Relaxed structures: Pnma LaLuO3(001) on P6322 CaTa4O11(10-12)

2 cells of LaLuO3(001) on 1 of CaTa4O11(10-12), with [100] along [1-210]; the film is strained by +4.1% and −1.7% in the plane and −1.0% along its normal. The learned potential PET-MAD placed the film on the substrate, for up to three pairs of terminations. DFT then relaxed up to 6 Å on each side of the interface, with the rest of the substrate held and the rest of the film rigid, and the same atoms of each slab alone.

The strained slab of Pnma LaLuO3(001) alone (28 La, 28 Lu and 84 O atoms), relaxed in r2SCAN+rVV10:
140
Lattice="6.2024 0 0 0 16.3126 0 0 0 32" pbc="T T F"
O 5.609 3.73 6.681
O 3.001 5.819 6.722
O 5.609 7.908 6.681
O 5.553 11.72 6.683
O 5.553 16.23 6.683
La 0.644 5.819 7.075
O 3.765 13.975 7.053
La 0.013 13.975 7.318
La 0.521 1.785 7.368
La 0.52 9.852 7.368
Lu 3.637 3.885 7.457
Lu 3.637 7.753 7.457
Lu 3.58 11.928 7.497
Lu 3.58 16.023 7.497
O 3.014 1.82 7.634
O 3.014 9.818 7.634
O 1.548 12.389 8.516
O 1.548 15.561 8.516
O 1.57 4.232 8.59
O 1.57 7.406 8.59
O 4.436 12.24 9.35
O 4.436 15.71 9.349
O 4.405 4.135 9.356
O 4.405 7.502 9.356
O 6.094 1.758 9.573
O 6.094 9.879 9.573
La 2.936 13.975 10.149
La 2.914 5.818 10.224
Lu 0.199 3.81 10.256
Lu 0.199 7.828 10.256
Lu 0.227 11.923 10.268
Lu 0.227 16.028 10.268
La 3.651 1.776 10.377
La 3.651 9.863 10.377
O 0.506 13.975 10.91
O 0.503 5.819 10.968
O 2.065 0.234 11.4
O 2.057 3.269 11.414
O 2.056 8.369 11.414
O 2.065 11.405 11.4
O 5.189 0.214 12.037
O 5.191 3.268 12.037
O 5.189 8.37 12.037
O 5.191 11.424 12.037
O 3.631 5.819 12.446
O 3.631 13.976 12.446
La 0.56 1.741 13.05
Lu 3.312 3.782 13.14
Lu 3.312 7.857 13.14
La 0.56 9.897 13.05
Lu 3.312 11.938 13.14
Lu 3.312 16.013 13.14
La 6.066 5.819 13.229
La 6.066 13.975 13.229
O 2.992 1.741 13.834
O 2.992 9.897 13.834
O 1.434 4.29 14.242
O 1.434 7.348 14.242
O 1.434 12.447 14.242
O 1.434 15.504 14.242
O 4.536 4.293 14.895
O 4.535 7.345 14.897
O 4.536 12.45 14.895
O 4.535 15.501 14.897
O 6.093 1.741 15.305
O 6.093 9.897 15.305
La 2.963 5.818 15.909
La 2.963 13.974 15.909
Lu 0.21 3.78 15.998
Lu 0.21 7.858 15.999
Lu 0.21 11.937 15.998
Lu 0.21 16.015 15.999
La 3.66 1.74 16.088
La 3.66 9.897 16.088
O 0.53 5.819 16.692
O 0.53 13.975 16.692
O 2.086 0.215 17.104
O 2.092 3.271 17.099
O 2.086 8.371 17.104
O 2.092 11.427 17.099
O 5.189 0.214 17.755
O 5.191 3.268 17.755
O 5.189 8.37 17.755
O 5.191 11.424 17.755
O 3.631 5.819 18.164
O 3.631 13.976 18.164
La 0.56 1.741 18.768
La 0.56 9.897 18.768
Lu 3.312 3.782 18.858
La 6.066 5.819 18.946
Lu 3.312 7.857 18.858
Lu 3.312 11.938 18.858
La 6.066 13.975 18.946
Lu 3.312 16.013 18.858
O 2.992 1.741 19.552
O 2.992 9.897 19.552
O 1.434 4.29 19.96
O 1.434 7.348 19.96
O 1.434 12.447 19.96
O 1.434 15.504 19.96
O 4.573 4.314 20.593
O 4.571 7.327 20.595
O 4.573 12.471 20.593
O 4.571 15.484 20.595
O 6.106 1.742 21.027
O 6.106 9.898 21.027
La 2.956 5.82 21.608
La 2.956 13.976 21.608
Lu 0.203 3.769 21.744
Lu 0.203 7.87 21.744
Lu 0.203 11.926 21.744
Lu 0.203 16.026 21.744
La 3.721 1.738 21.841
La 3.721 9.894 21.841
O 0.537 5.819 22.428
O 0.537 13.976 22.428
O 2.23 0.006 22.619
O 2.233 3.475 22.616
O 2.23 8.162 22.619
O 2.233 11.631 22.616
O 5.125 0.221 23.494
O 5.126 3.256 23.493
O 5.125 8.377 23.494
O 5.126 11.412 23.493
O 3.693 5.818 24.238
O 3.693 13.974 24.238
Lu 3.062 3.77 24.5
Lu 3.063 7.868 24.502
Lu 3.062 11.926 24.5
Lu 3.063 16.024 24.502
La 6.127 5.82 24.638
La 6.127 13.976 24.638
La 0.402 1.74 24.79
La 0.402 9.897 24.79
O 2.849 1.74 24.985
O 2.849 9.896 24.985
O 1.091 3.977 25.345
O 1.091 7.659 25.346
O 1.091 12.133 25.345
O 1.091 15.815 25.346
